Relaxed point defects in HfRhSi (Pnma)

Each is one defect in a periodic cell, named by the atoms that it adds and removes. Nearby atoms may have rearranged, and its site needn't be the most stable one. Unless it was free, the lattice is the bulk crystal's, which may come from another functional.

Ca in place of one Hf atom (CaHf15Rh16Si16), relaxed in r2SCAN:
48
Lattice="-6.4908 0 7.4075 -6.4908 0 -7.4075 6.4908 -7.7982 0" pbc="T T T"
Si -1.833 -4.834 -6.538
Ca 0.121 -6.819 -6.021
Hf -3.115 -2.9 -5.06
Si -5.016 -1.007 -4.554
Rh -0.985 -4.821 -4.191
Rh -7.475 -1.022 -4.191
Rh 1.029 -6.821 -3.182
Rh -5.526 -2.934 -3.197
Si -1.421 -6.821 -2.873
Si -7.958 -2.928 -2.831
Si -1.467 -2.915 -2.831
Hf -3.352 -4.865 -2.349
Hf -9.843 -0.976 -2.349
Hf -3.378 -0.959 -2.335
Hf -0.125 -4.881 -1.366
Hf -6.616 -4.849 -1.387
Hf -6.616 -0.963 -1.364
Si -4.635 -6.82 -0.89
Si -4.704 -2.92 -0.869
Si 1.776 -6.821 -0.835
Rh -2.263 -6.821 -0.514
Rh 4.232 -6.821 -0.469
Rh -8.758 -2.918 -0.499
Rh -2.265 -2.923 -0.498
Rh -4.203 -4.864 0.463
Rh 2.268 -4.855 0.482
Rh -10.695 -0.979 0.462
Rh -4.221 -0.987 0.483
Si -1.768 -4.881 0.863
Si -8.259 -0.963 0.864
Si -1.834 -1.008 0.874
Hf 0.13 -6.821 1.374
Hf 0.139 -2.951 1.377
Hf -6.352 -2.893 1.377
Hf -3.104 -6.82 2.34
Hf 3.369 -6.818 2.336
Hf -3.116 -2.946 2.347
Si 1.478 -4.88 2.844
Si -5.012 -0.964 2.843
Si -5.016 -4.836 2.855
Rh -0.964 -4.874 3.226
Rh -7.454 -0.968 3.226
Rh 0.974 -6.821 4.227
Rh -5.526 -2.908 4.211
Si -1.473 -6.82 4.581
Hf -3.377 -4.885 5.073
Hf -6.618 -0.992 6.02
Si -4.703 -2.923 6.536

Ca in place of one Rh atom (CaHf16Rh15Si16), relaxed in r2SCAN:
48
Lattice="-6.4908 0 7.4075 -6.4908 0 -7.4075 6.4908 -7.7982 0" pbc="T T T"
Si -1.733 -4.858 -6.544
Hf 0.153 -6.821 -6.154
Hf -3.082 -2.966 -5.074
Si -4.983 -1.03 -4.754
Rh -0.99 -4.879 -4.185
Rh -7.48 -0.964 -4.185
Ca 0.993 -6.819 -3.157
Rh -5.507 -2.821 -3.2
Si -1.646 -6.821 -2.789
Si -7.943 -2.916 -2.844
Si -1.453 -2.927 -2.844
Hf -3.397 -4.832 -2.367
Hf -9.888 -1.011 -2.367
Hf -3.32 -1.016 -2.286
Hf -6.603 -4.875 -1.377
Hf -0.204 -4.83 -1.27
Hf -6.695 -1.013 -1.27
Si -4.685 -6.821 -0.912
Si -4.734 -2.907 -0.87
Si 1.848 -6.821 -0.626
Rh 4.27 -6.82 -0.482
Rh -8.755 -2.915 -0.494
Rh -2.264 -2.928 -0.494
Rh -2.274 -6.82 -0.431
Rh -4.189 -4.843 0.392
Rh -10.68 -1 0.393
Rh 2.307 -4.821 0.534
Rh -4.183 -1.021 0.535
Si -1.793 -4.864 0.915
Si -8.284 -0.978 0.914
Si -1.733 -0.985 0.863
Hf -6.359 -2.894 1.342
Hf 0.132 -2.949 1.342
Hf 0.084 -6.821 1.433
Hf -3.145 -6.821 2.3
Hf 3.379 -6.821 2.335
Hf -3.082 -2.876 2.334
Si -4.982 -4.812 2.652
Si 1.465 -4.84 2.862
Si -5.026 -1.003 2.862
Rh -0.949 -4.849 3.233
Rh -7.44 -0.994 3.233
Rh 0.971 -6.821 4.164
Rh -5.507 -3.023 4.207
Si -1.486 -6.821 4.533
Hf -3.32 -4.826 5.121
Hf -6.603 -0.968 6.03
Si -4.734 -2.936 6.537

Ca in place of one Si atom (CaHf16Rh16Si15), relaxed in r2SCAN:
48
Lattice="-6.4908 0 7.4075 -6.4908 0 -7.4075 6.4908 -7.7982 0" pbc="T T T"
Si -1.759 -4.863 -6.54
Hf 0.141 -6.823 -6.098
Hf -3.132 -2.937 -5.087
Si -5.026 -1.009 -4.59
Rh -0.979 -4.878 -4.188
Rh -7.47 -0.971 -4.188
Rh 0.925 -6.823 -3.424
Rh -5.518 -2.952 -3.22
Si -7.97 -2.928 -2.92
Si -1.479 -2.921 -2.92
Si -1.378 -6.823 -2.756
Hf -3.329 -1.132 -2.398
Hf -3.379 -4.848 -2.346
Hf -9.87 -1 -2.346
Hf -6.611 -4.849 -1.366
Hf -0.241 -4.655 -1.352
Hf -6.732 -1.194 -1.352
Si -4.673 -6.823 -0.887
Ca 1.705 -6.823 -0.94
Si -4.721 -2.934 -0.835
Rh -2.211 -6.823 -0.47
Rh 4.352 -6.823 -0.476
Rh -8.759 -2.91 -0.495
Rh -2.268 -2.939 -0.495
Rh -4.195 -4.889 0.478
Rh 2.29 -4.81 0.547
Rh -10.686 -0.96 0.478
Rh -4.201 -1.039 0.547
Si -1.793 -4.879 0.909
Si -8.284 -0.97 0.909
Si -1.759 -0.985 0.867
Hf -6.377 -2.917 1.377
Hf 0.114 -2.931 1.377
Hf 0.041 -6.823 1.532
Hf 3.415 -6.823 2.336
Hf -3.132 -2.912 2.321
Hf -3.153 -6.823 2.389
Si -5.026 -4.839 2.817
Si 1.482 -4.894 2.855
Si -5.009 -0.954 2.855
Rh -0.964 -4.898 3.228
Rh -7.455 -0.951 3.228
Rh 0.976 -6.823 4.222
Rh -5.518 -2.897 4.187
Si -1.499 -6.823 4.606
Hf -3.329 -4.717 5.01
Hf -6.611 -1 6.042
Si -4.721 -2.915 6.573
